Relaxed structures from a DFT study of these cases:
- an O vacancy with added F near the interface of amorphous Al2O3 on amorphous In3GaZn2O8
- an O vacancy near the interface of amorphous Al2O3 on amorphous In3GaZn2O8

They can include metastable forms and reference structures, such as a clean host or a free molecule. Learned potentials proposed many of the starting structures, and made any amorphous part.

A periodic cell (Al52Ga10In30O157Zn20), relaxed in r2SCAN:
269
Lattice="11 0 0 0 11 0 0 0 26.1985" pbc="T T T"
O 7.567 9.396 0.228
O 0.377 9.997 0.208
In 8.268 3.458 0.377
In 2.591 3.67 0.598
O 5.557 7.086 0.592
Zn 6.968 0.169 0.779
Zn 3.673 0.265 0.754
O 9.242 5.129 0.996
Ga 5.751 5.194 1.017
O 6.011 3.123 1.115
In 3.497 7.386 1.123
In 9.422 9.055 1.078
O 1.345 7.663 1.182
O 3.875 5.143 1.4
In 0.115 5.957 1.421
Zn 0.083 2.379 1.616
O 9.215 2.196 1.702
O 3.294 9.617 1.74
O 3.306 1.977 1.879
Zn 1.359 9.671 1.964
O 1.059 3.941 2.271
O 5.867 0.064 2.393
O 9.447 7.439 2.401
O 0.88 0.754 2.574
O 8.857 10.48 2.561
O 6.531 5.573 2.734
Zn 8.46 5.682 2.696
In 5.351 2.069 2.761
O 3.977 7.196 3.182
Zn 4.125 5.114 3.407
Ga 10.325 0.07 3.502
Ga 2.361 1.523 3.465
Zn 8.879 2.69 3.522
O 0.566 6.468 3.627
O 0.227 9.401 3.608
In 4.289 9.431 3.572
O 7.168 1.929 3.931
O 9.43 4.47 4.018
Ga 10.179 7.69 4.114
O 4.711 3.452 4.173
O 6.151 8.91 4.229
In 7.268 10.682 4.153
O 3.589 0.365 4.261
In 0.638 4.394 4.323
Zn 2.319 7.074 4.273
In 6.387 6.853 4.544
O 10.028 1.467 4.618
O 2.658 5.243 4.816
O 1.772 2.547 4.886
O 8.513 7.103 5
O 2.921 8.695 5.181
Zn 1.152 9.462 5.349
In 6.301 2.862 5.609
O 8.822 10.161 5.59
O 6.815 4.976 5.685
O 10.815 8.08 5.888
Zn 4.311 0.524 6.045
O 6.353 0.518 6.015
In 8.93 4.984 6.058
In 3.111 3.886 6.231
O 5.12 6.903 6.239
O 0.088 4.827 6.318
In 9.116 1.04 6.501
Zn 1.157 1.571 6.521
O 4.511 2.392 6.645
O 8.098 2.959 6.778
In 8.84 8.405 6.841
O 1.164 10.641 6.821
Zn 0.351 6.56 7.067
In 3.85 8.239 7.079
Zn 5.817 5.471 7.32
O 10.597 1.96 7.521
O 9.31 6.421 7.647
O 4.284 10.291 7.582
O 2.091 2.833 7.747
O 1.743 7.76 7.85
O 7.109 8.785 7.955
O 4.126 4.727 8.103
In 6.387 10.81 8.053
Ga 0.851 9.463 8.17
O 8.31 0.593 8.442
In 3.971 2.561 8.736
O 10.104 9.144 8.736
In 7.706 2.815 8.88
O 5.898 1.733 9.043
O 6.753 4.895 8.968
In 0.324 3.074 9.069
O 4.329 7.985 9.162
Zn 8.595 5.644 9.273
O 9.39 3.898 9.699
Zn 2.211 7.552 9.812
In 6.486 8.119 9.82
O 1.715 9.679 9.791
In 3.845 10.087 9.777
O 3.196 1.058 9.937
In 4.726 5.304 10.075
In 9.189 0.184 10.263
Ga 10.069 8.138 10.34
O 5.965 10.128 10.255
O 10.801 1.427 10.405
O 1.71 3.887 10.373
O 8.436 7.242 10.423
Zn 1.444 0.486 10.616
O 0.451 7.005 10.624
O 4.513 3.33 10.776
O 7.889 1.795 10.927
Zn 5.909 1.917 11.138
O 3.142 6.405 11.075
O 5.949 6.604 11.226
O 9.778 9.594 11.528
Ga 2.823 2.915 11.563
In 9.209 3.08 11.858
In 1.321 5.491 11.886
O 3.58 9.506 11.914
Zn 7.8 6.489 12.216
O 2.021 1.398 12.261
Zn 5.389 10.442 12.317
In 4.436 7.487 12.423
O 10.766 4.174 12.483
O 7.915 4.609 12.639
O 2.76 4.229 12.828
O 5.416 1.219 12.861
O 6.017 8.787 12.926
O 9.93 1.544 13.3
Ga 9.806 9.054 13.347
O 8.508 7.748 13.505
Ga 0.763 1.506 13.564
In 2.378 9.487 13.629
O 0.495 8.493 13.798
O 3.243 7.564 14.035
O 0.79 5.866 14.076
Al 0 4.335 14.206
Al 7.231 4.303 14.223
O 5.535 4.817 14.278
Zn 3.666 4.428 14.4
O 1.268 0.025 14.524
O 7.45 2.572 14.582
Ga 5.729 1.599 14.717
O 1.003 2.964 14.651
In 7.033 8.834 14.675
O 9.234 10.055 14.808
Al 0.569 7.261 15.091
In 9.022 1.259 15.19
O 6.551 10.944 15.297
O 9.74 4.515 15.407
O 7.471 5.68 15.435
O 2.963 9.413 15.734
Al 5.675 5.729 15.904
O 5.56 7.629 15.852
Al 3.507 7.658 15.886
O 3.874 5.854 15.975
O 9.983 7.529 15.984
Al 9.05 6.021 16.103
O 3.004 3.576 16.207
Al 1.748 10.594 16.223
O 1.758 6.957 16.337
Al 1.281 2.661 16.391
Al 9.524 9.371 16.498
O 10.488 2.098 16.602
Al 4.595 2.888 16.698
Al 2.345 5.25 16.74
O 2.168 1.196 16.782
O 7.726 8.894 16.766
O 0.238 9.866 16.938
O 5.77 4.187 16.998
Al 6.807 10.659 17.047
O 8.581 0.193 17.077
O 0.755 4.291 17.098
Al 9.902 3.7 17.211
Al 6.253 8.055 17.536
O 8.152 2.989 17.576
O 5.401 9.735 17.556
O 9.008 5.268 17.713
Al 7.263 4.554 17.946
O 6.646 6.345 17.948
O 3.805 7.76 17.902
O 4.337 2.058 18.232
Al 8.243 1.437 18.324
O 2.511 10.343 18.274
Al 3.961 9.403 18.442
O 2.573 5.284 18.492
O 6.618 0.775 18.598
Al 2.729 1.226 18.56
Al 0.777 9.642 18.656
O 1.503 2.48 18.886
Al 2.654 6.946 18.983
O 10.287 3.485 19.107
Al 1.127 4.329 19.083
O 1.319 8.058 19.203
O 10.059 9.069 19.182
O 6.721 8.4 19.276
O 0.1 5.77 19.465
O 9.284 1.076 19.648
Al 10.939 1.864 19.615
O 0.516 0.079 19.705
Al 5.266 1.527 19.714
Al 7.209 6.707 19.684
O 7.472 4.7 19.78
Al 9.452 5.026 19.821
Al 10.627 7.445 19.903
O 8.915 6.778 20.069
O 3.546 0.889 20.201
O 4.481 9.278 20.215
Al 9.568 10.397 20.253
Al 6.376 9.696 20.422
O 3.395 6.755 20.575
O 5.985 2.775 20.862
O 1.84 4.262 20.902
O 5.914 6.336 20.889
O 8.024 10.027 20.989
O 5.775 0.32 21.092
Al 6.163 4.575 21.247
O 0.464 1.865 21.345
Al 4.782 7.685 21.352
Al 3.794 10.546 21.363
Al 0.863 0.141 21.559
O 9.844 4.603 21.552
Al 2.937 5.441 21.64
O 0.136 7.451 21.623
O 2.107 9.888 21.573
O 10.339 10.343 21.848
O 6.171 8.724 22.013
Al 1.405 3.063 22.105
Al 6.576 1.62 22.201
O 4.366 4.497 22.163
Al 1.699 8.117 22.395
Al 0.088 5.724 22.454
O 3.58 8.202 22.628
Al 7.628 9.501 22.631
O 8.22 2.234 22.654
O 7.194 4.778 22.782
O 1.852 6.249 22.78
Al 8.853 4.05 22.918
O 2.785 2.326 22.978
O 4.083 10.925 23.158
O 0.638 4.002 23.325
O 7.048 0.015 23.473
O 1.021 0.367 23.48
Al 4.176 3.309 23.457
O 8.967 8.807 23.543
Al 10.421 9.902 23.519
O 5.628 2.308 23.603
O 9.798 5.806 23.728
Al 2.695 0.759 23.838
O 0.76 8.75 23.888
O 5.003 6.368 24.038
Al 8.598 1.482 24.24
Al 6.544 5.674 24.185
Al 4.125 7.822 24.233
Al 5.455 10.73 24.288
Al 9.233 7.269 24.449
O 9.84 0.263 24.617
O 9.367 3.288 24.583
O 5.368 9.035 24.804
O 7.535 7.011 24.851
Al 0.091 3.785 24.952
O 4.034 3.308 25.245
Al 0.583 0.539 25.356
O 2.812 7.951 25.377
O 2.415 0.499 25.522
Al 5.716 2.52 25.534
O 6.582 4.514 25.528
O 7.48 1.72 25.616
Al 1.025 8.326 25.644
O 5.217 0.692 25.771
O 10.267 7.681 25.813
Al 6.536 8.136 25.807
O 0.531 2.271 25.858
O 1.024 4.895 25.962

A periodic cell (Al52Ga10In30O157Zn20), relaxed in r2SCAN:
269
Lattice="11 0 0 0 11 0 0 0 26.1985" pbc="T T T"
O 7.527 9.479 0.242
O 0.324 10.071 0.199
In 8.24 3.517 0.398
In 2.554 3.755 0.646
O 5.539 7.174 0.635
Zn 6.911 0.242 0.797
Zn 3.574 0.347 0.755
O 9.216 5.183 1.021
Ga 5.731 5.281 1.056
In 3.457 7.46 1.09
O 1.304 7.73 1.139
In 9.379 9.098 1.088
O 5.963 3.189 1.153
O 3.854 5.223 1.424
In 0.088 6.02 1.418
Zn 0.049 2.411 1.62
O 9.178 2.237 1.714
O 3.267 9.683 1.73
O 3.293 2.033 1.91
Zn 1.329 9.709 1.951
O 1.033 3.981 2.26
O 5.864 0.109 2.436
O 9.456 7.484 2.421
O 0.869 0.789 2.572
O 8.868 10.501 2.596
Zn 8.463 5.716 2.737
In 5.338 2.116 2.806
O 6.523 5.638 2.77
O 3.926 7.275 3.156
Zn 4.147 5.195 3.428
Ga 10.341 0.081 3.528
Ga 2.356 1.528 3.474
Zn 8.881 2.714 3.545
O 0.589 6.509 3.619
O 0.267 9.432 3.645
In 4.295 9.456 3.559
O 7.166 1.961 3.957
O 9.454 4.494 4.028
Ga 10.209 7.729 4.136
O 4.724 3.525 4.221
O 6.161 8.926 4.221
In 7.285 10.695 4.17
O 3.59 0.382 4.282
In 0.669 4.437 4.319
Zn 2.33 7.124 4.312
O 10.032 1.482 4.627
In 6.446 6.894 4.599
O 2.681 5.287 4.838
O 1.787 2.575 4.88
O 8.562 7.127 5.034
O 2.98 8.722 5.239
Zn 1.205 9.477 5.393
O 8.858 10.143 5.61
In 6.341 2.878 5.651
O 6.877 4.991 5.695
O 10.87 8.089 5.912
O 6.403 0.489 6.036
Zn 4.363 0.486 6.061
In 8.987 4.978 6.082
In 3.174 3.869 6.193
O 0.14 4.843 6.313
O 5.192 6.938 6.3
In 9.149 1.025 6.51
Zn 1.199 1.578 6.508
O 4.55 2.36 6.635
O 8.143 2.95 6.797
In 8.902 8.401 6.895
O 1.202 10.655 6.874
Zn 0.425 6.566 7.076
In 3.923 8.271 7.152
Zn 5.895 5.475 7.334
O 10.627 2.01 7.471
O 4.334 10.313 7.643
O 2.152 2.818 7.74
O 9.393 6.409 7.672
O 1.825 7.76 7.873
O 4.201 4.699 8.08
O 7.199 8.733 8.064
In 6.469 10.761 8.069
Ga 0.954 9.464 8.226
O 8.4 0.562 8.464
In 4.025 2.522 8.723
O 10.207 9.114 8.786
In 7.806 2.775 8.911
O 6.865 4.813 8.933
O 5.972 1.717 9.001
In 0.383 2.984 9.072
Zn 8.665 5.603 9.268
O 4.388 8.043 9.279
O 9.497 3.874 9.786
Zn 2.335 7.535 9.827
O 1.838 9.651 9.848
In 3.984 10.128 9.909
O 3.252 1.087 10.038
In 4.851 5.194 10.042
In 6.587 8.174 10.015
O 6.106 10.219 10.236
In 9.238 0.122 10.31
Ga 10.181 8.051 10.343
O 10.872 1.34 10.389
O 1.782 3.666 10.424
O 8.538 7.182 10.453
O 0.572 6.915 10.611
Zn 1.496 0.418 10.678
O 4.608 3.266 10.757
O 7.993 1.766 10.947
Zn 5.989 1.725 11.053
O 3.22 6.283 11.054
O 6.031 6.436 11.18
Ga 3.004 2.712 11.604
O 9.883 9.497 11.558
In 1.442 5.276 11.736
In 9.296 3.075 11.935
O 3.74 9.486 12.014
Zn 7.892 6.337 12.153
In 4.494 7.435 12.324
O 2.095 1.258 12.353
O 10.763 4.398 12.645
O 6.282 8.537 12.575
O 7.907 4.515 12.701
O 5.327 1.232 12.762
Zn 5.576 10.354 12.761
O 2.783 4.061 12.876
O 10.017 1.479 13.269
Ga 9.942 8.899 13.331
O 8.736 7.482 13.525
Ga 0.829 1.386 13.632
In 2.454 9.42 13.629
O 0.63 8.215 13.74
O 3.376 7.502 14.026
O 5.537 3.782 14.326
Al 7.288 4.117 14.296
Al 0.008 4.234 14.365
Ga 5.713 1.886 14.533
O 7.64 2.394 14.518
Zn 3.722 4.306 14.463
In 7.128 8.387 14.528
O 6.397 10.28 14.62
O 1.253 10.855 14.552
O 0.882 2.786 14.801
O 1.167 5.48 14.765
O 9.447 9.925 14.806
Al 0.753 7.139 15.136
In 9.108 1.096 15.194
O 9.544 4.432 15.349
O 7.236 5.59 15.424
O 3.092 9.406 15.697
O 3.965 5.769 15.91
O 10.168 7.257 15.928
Al 3.648 7.656 15.874
O 5.602 7.667 15.908
Al 8.916 5.971 16.054
Al 6.129 0.039 16.162
Al 1.813 10.499 16.249
O 2.837 3.579 16.291
Al 9.726 8.989 16.324
Al 2.07 5.263 16.431
Al 5.698 5.893 16.421
O 1.908 7.09 16.468
Al 1.166 2.597 16.586
O 8.055 8.45 16.597
O 7.796 0.373 16.765
O 10.342 2.026 16.753
O 2.052 1.108 16.863
O 0.28 9.705 16.926
O 0.554 4.327 17.126
Al 9.702 3.633 17.276
O 5.474 9.875 17.347
O 5.567 4.354 17.447
Al 6.518 8.32 17.474
Al 3.933 3.767 17.668
O 8.842 5.226 17.671
O 7.943 2.934 17.751
O 3.932 7.751 17.869
O 6.617 6.5 17.967
Al 7.204 4.496 18.163
O 2.581 10.241 18.213
Al 7.832 1.268 18.288
O 2.674 5.146 18.309
Al 4.09 9.417 18.335
O 4.072 2.284 18.557
Al 2.494 1.12 18.695
O 1.368 2.561 18.72
Al 0.827 9.613 18.66
Al 2.688 6.92 18.812
Al 1.019 4.344 19.026
O 6.376 0.681 19.137
O 10.139 3.506 19.147
O 1.327 7.989 19.143
O 6.813 8.637 19.233
O 9.245 0.895 19.323
O 10.136 9.112 19.256
O 0.061 5.78 19.428
O 0.75 0.223 19.515
Al 10.8 1.856 19.468
Al 7.195 6.901 19.682
O 7.453 4.776 19.901
Al 9.396 5.069 19.879
Al 10.649 7.462 19.889
Al 5.017 1.635 19.967
O 8.91 6.847 20.006
O 4.497 9.4 20.128
Al 9.42 10.371 20.232
Al 6.328 10.076 20.275
O 3.312 0.889 20.361
O 3.399 6.76 20.443
O 1.83 4.294 20.821
O 5.908 6.461 20.856
O 5.866 2.899 20.974
O 7.918 10.27 21.064
O 0.399 1.928 21.211
Al 4.768 7.805 21.244
Al 6.114 4.703 21.315
Al 0.904 0.216 21.428
O 5.516 0.433 21.377
O 2.037 9.85 21.527
Al 3.754 10.519 21.463
O 9.793 4.682 21.587
Al 2.894 5.517 21.578
O 0.087 7.48 21.61
O 10.362 10.431 21.707
Al 1.328 3.115 22.043
O 6.096 8.842 21.962
O 4.317 4.629 22.191
Al 6.461 1.733 22.295
Al 1.644 8.176 22.364
Al 0.044 5.789 22.486
O 3.564 8.24 22.548
Al 7.495 9.608 22.644
O 8.128 2.319 22.676
O 1.823 6.306 22.735
O 7.144 4.889 22.831
O 2.727 2.44 22.972
Al 8.787 4.126 22.95
O 0.585 4.055 23.295
O 3.93 10.92 23.279
O 0.97 0.45 23.399
Al 10.394 10.016 23.404
Al 4.096 3.445 23.5
O 8.919 8.919 23.453
O 6.977 0.11 23.562
O 5.541 2.427 23.682
O 9.765 5.909 23.745
O 0.693 8.827 23.843
Al 2.604 0.885 23.853
O 4.943 6.426 24.12
Al 8.5 1.521 24.246
Al 6.501 5.768 24.246
Al 4.085 7.9 24.189
Al 5.36 10.804 24.337
Al 9.187 7.399 24.405
O 9.789 0.332 24.549
O 9.304 3.376 24.585
O 7.497 7.127 24.843
O 5.324 9.098 24.806
Al 0.041 3.845 24.941
Al 0.488 0.607 25.346
O 3.96 3.402 25.289
O 2.76 8.047 25.327
O 2.31 0.626 25.531
O 7.423 1.795 25.646
Al 5.644 2.599 25.587
O 6.557 4.61 25.585
Al 0.966 8.416 25.61
O 5.146 0.77 25.818
O 0.411 2.328 25.849
O 10.208 7.78 25.788
Al 6.491 8.222 25.825
O 0.985 4.949 25.951

A periodic cell (Al52Ga10In30O157Zn20, charge +1, net moment 1 μB), relaxed in r2SCAN:
269
Lattice="11 0 0 0 11 0 0 0 26.1985" pbc="T T T"
O 7.542 9.457 0.223
O 0.338 10.041 0.193
In 8.21 3.504 0.421
In 2.564 3.723 0.635
O 5.513 7.131 0.564
Zn 6.954 0.23 0.792
Zn 3.603 0.32 0.752
O 9.218 5.171 0.978
Ga 5.723 5.251 1.033
O 5.98 3.16 1.129
In 3.455 7.432 1.106
In 9.395 9.088 1.085
O 1.311 7.708 1.156
O 3.854 5.192 1.41
In 0.095 5.991 1.424
Zn 0.057 2.389 1.625
O 9.188 2.22 1.691
O 3.275 9.658 1.719
O 3.293 2.013 1.883
Zn 1.34 9.702 1.955
O 1.037 3.96 2.259
O 5.868 0.102 2.401
O 9.456 7.466 2.398
O 0.871 0.767 2.568
O 8.865 10.514 2.56
O 6.527 5.623 2.73
Zn 8.461 5.716 2.699
In 5.332 2.101 2.792
O 3.963 7.247 3.154
Zn 4.148 5.179 3.418
Ga 10.325 0.075 3.535
Ga 2.354 1.523 3.46
Zn 8.889 2.725 3.521
In 4.309 9.458 3.543
O 0.588 6.489 3.61
O 0.244 9.418 3.614
O 7.175 1.969 3.923
O 9.453 4.506 3.999
Ga 10.212 7.714 4.107
In 7.282 10.705 4.137
O 4.722 3.511 4.208
O 6.173 8.93 4.205
O 3.619 0.397 4.25
In 0.664 4.417 4.322
Zn 2.334 7.11 4.279
O 10.061 1.517 4.605
In 6.427 6.889 4.564
O 2.67 5.28 4.823
O 1.802 2.566 4.876
O 8.555 7.131 5.003
O 2.975 8.722 5.182
Zn 1.2 9.476 5.342
O 8.893 10.182 5.54
In 6.356 2.882 5.625
O 6.862 4.994 5.691
O 10.876 8.088 5.885
Zn 4.351 0.522 6.038
O 6.401 0.522 5.999
In 8.974 5.021 6.043
In 3.194 3.874 6.171
O 0.116 4.82 6.324
O 5.179 6.931 6.266
In 9.159 1.057 6.474
Zn 1.227 1.561 6.498
O 4.57 2.382 6.649
O 8.177 2.981 6.78
In 8.908 8.436 6.82
O 1.303 10.636 6.824
Zn 0.418 6.562 7.057
In 3.893 8.267 7.084
Zn 5.875 5.483 7.327
O 10.679 1.828 7.562
O 9.384 6.461 7.636
O 4.343 10.322 7.616
O 2.153 2.847 7.719
O 1.805 7.77 7.861
O 7.183 8.81 7.946
In 6.451 10.823 8.027
O 4.207 4.723 8.12
Ga 0.941 9.481 8.178
O 8.37 0.595 8.423
In 4.026 2.589 8.732
O 10.19 9.183 8.773
In 7.816 2.808 8.878
O 5.966 1.738 9.009
In 0.406 3.036 9.022
O 6.854 4.895 8.982
Zn 8.706 5.63 9.228
O 4.38 8.009 9.193
O 9.527 3.908 9.722
Zn 2.341 7.535 9.8
In 6.566 8.11 9.79
O 1.804 9.713 9.807
In 3.921 10.132 9.794
O 3.269 1.134 10.05
In 4.883 5.286 10.079
In 9.297 0.134 10.215
Ga 10.191 8.083 10.315
O 6.038 10.107 10.316
O 1.813 3.699 10.404
O 8.54 7.211 10.41
O 10.855 1.457 10.477
O 0.583 6.942 10.598
Zn 1.484 0.475 10.665
O 4.637 3.339 10.796
O 8.02 1.792 10.906
Zn 6.049 1.924 11.031
O 3.253 6.336 11.085
O 6.049 6.631 11.286
O 9.906 9.523 11.539
Ga 3 2.738 11.581
In 1.474 5.309 11.72
In 9.397 3.047 11.844
O 3.671 9.475 11.941
Zn 7.934 6.31 12.094
Zn 5.511 10.399 12.304
O 2.13 1.263 12.366
In 4.49 7.506 12.409
O 10.801 4.395 12.61
O 5.447 1.217 12.705
O 7.966 4.492 12.675
O 2.787 4.063 12.888
O 6.04 8.813 13.154
O 10.031 1.482 13.296
Ga 9.916 8.908 13.291
O 8.687 7.507 13.466
Ga 0.849 1.392 13.627
In 2.45 9.449 13.633
O 0.597 8.261 13.757
O 3.293 7.497 14.053
Ga 5.844 1.942 14.339
O 5.605 3.803 14.311
Al 7.393 4.146 14.299
Al 0.011 4.229 14.327
Zn 3.762 4.315 14.448
O 7.668 2.391 14.548
O 1.231 10.864 14.573
In 7.211 8.35 14.686
O 0.865 2.785 14.811
O 1.128 5.492 14.77
O 9.289 9.892 14.788
Al 0.745 7.163 15.125
In 9.162 1.112 15.21
O 9.521 4.429 15.296
O 7.256 5.651 15.411
O 5.226 0.978 15.698
O 3.071 9.393 15.719
O 3.97 5.774 15.896
O 10.13 7.297 15.901
Al 3.61 7.655 15.892
Al 8.951 5.962 16.043
O 5.59 7.698 15.981
O 2.832 3.586 16.269
Al 9.703 9.02 16.342
Al 1.817 10.501 16.261
Al 2.048 5.259 16.416
Al 5.692 5.891 16.413
O 1.879 7.078 16.478
Al 1.179 2.587 16.583
O 8.014 8.517 16.668
O 7.881 0.368 16.808
O 10.346 2.019 16.784
O 2.047 1.1 16.888
O 0.253 9.725 16.929
Al 6.08 0.357 17.018
O 0.551 4.314 17.125
Al 9.755 3.673 17.271
O 5.584 4.325 17.401
O 8.029 3.024 17.625
Al 3.934 3.774 17.642
Al 6.484 8.27 17.563
O 5.467 9.812 17.577
O 8.898 5.276 17.662
O 3.899 7.687 17.908
O 6.63 6.444 17.971
Al 7.229 4.534 18.115
Al 8.028 1.411 18.247
O 2.559 10.216 18.235
O 2.665 5.119 18.306
Al 4.018 9.327 18.436
O 3.992 2.33 18.584
Al 2.487 1.116 18.704
O 6.319 1.084 18.677
O 1.349 2.542 18.742
Al 0.81 9.601 18.67
Al 2.655 6.866 18.858
Al 1.04 4.318 19.048
O 10.133 3.491 19.152
O 1.323 7.979 19.162
O 6.814 8.503 19.312
O 10.122 9.09 19.258
O 9.233 0.91 19.418
O 0.09 5.761 19.44
O 0.727 0.206 19.535
Al 10.813 1.851 19.511
Al 7.206 6.773 19.727
Al 5.044 1.639 19.895
O 7.467 4.749 19.872
Al 9.425 5.04 19.898
Al 10.649 7.439 19.909
O 8.924 6.802 20.04
O 4.468 9.247 20.213
O 3.369 0.815 20.32
Al 9.407 10.333 20.256
O 3.368 6.686 20.49
Al 6.294 9.735 20.493
O 1.815 4.241 20.835
O 5.886 6.367 20.872
O 5.898 2.834 20.97
O 5.666 0.354 21.135
O 7.921 10.113 21.078
O 0.383 1.897 21.242
Al 6.102 4.62 21.335
Al 4.724 7.656 21.35
Al 3.7 10.436 21.424
Al 0.868 0.18 21.454
O 1.997 9.81 21.506
O 9.816 4.641 21.593
Al 2.874 5.438 21.615
O 0.084 7.444 21.629
O 10.332 10.4 21.736
O 6.112 8.719 22.032
Al 1.317 3.074 22.069
O 4.311 4.547 22.183
Al 6.516 1.632 22.27
Al 1.63 8.135 22.388
Al 0.046 5.753 22.507
O 3.527 8.238 22.581
O 8.163 2.28 22.677
Al 7.529 9.532 22.712
O 7.155 4.843 22.821
O 1.818 6.264 22.757
O 2.723 2.382 22.956
Al 8.804 4.111 22.96
O 3.984 10.919 23.18
O 0.594 4.027 23.314
O 0.983 0.4 23.385
Al 10.409 9.987 23.438
O 6.935 0.052 23.486
Al 4.109 3.357 23.482
O 8.95 8.879 23.508
O 5.552 2.341 23.64
O 9.745 5.859 23.746
Al 2.625 0.822 23.819
O 0.707 8.795 23.859
O 4.97 6.437 23.968
Al 6.501 5.748 24.219
Al 4.084 7.878 24.21
Al 8.598 1.582 24.272
Al 5.362 10.787 24.321
Al 9.197 7.345 24.443
O 9.819 0.324 24.563
O 9.333 3.343 24.593
O 7.492 7.103 24.833
O 5.319 9.084 24.802
Al 0.066 3.817 24.965
O 3.977 3.359 25.262
O 2.763 7.995 25.338
Al 0.528 0.572 25.36
O 2.351 0.543 25.494
O 6.537 4.583 25.548
O 7.441 1.771 25.617
Al 5.66 2.561 25.56
Al 0.978 8.378 25.628
O 5.158 0.745 25.797
O 0.471 2.297 25.85
O 10.229 7.736 25.802
Al 6.495 8.208 25.821
O 1.003 4.934 25.952
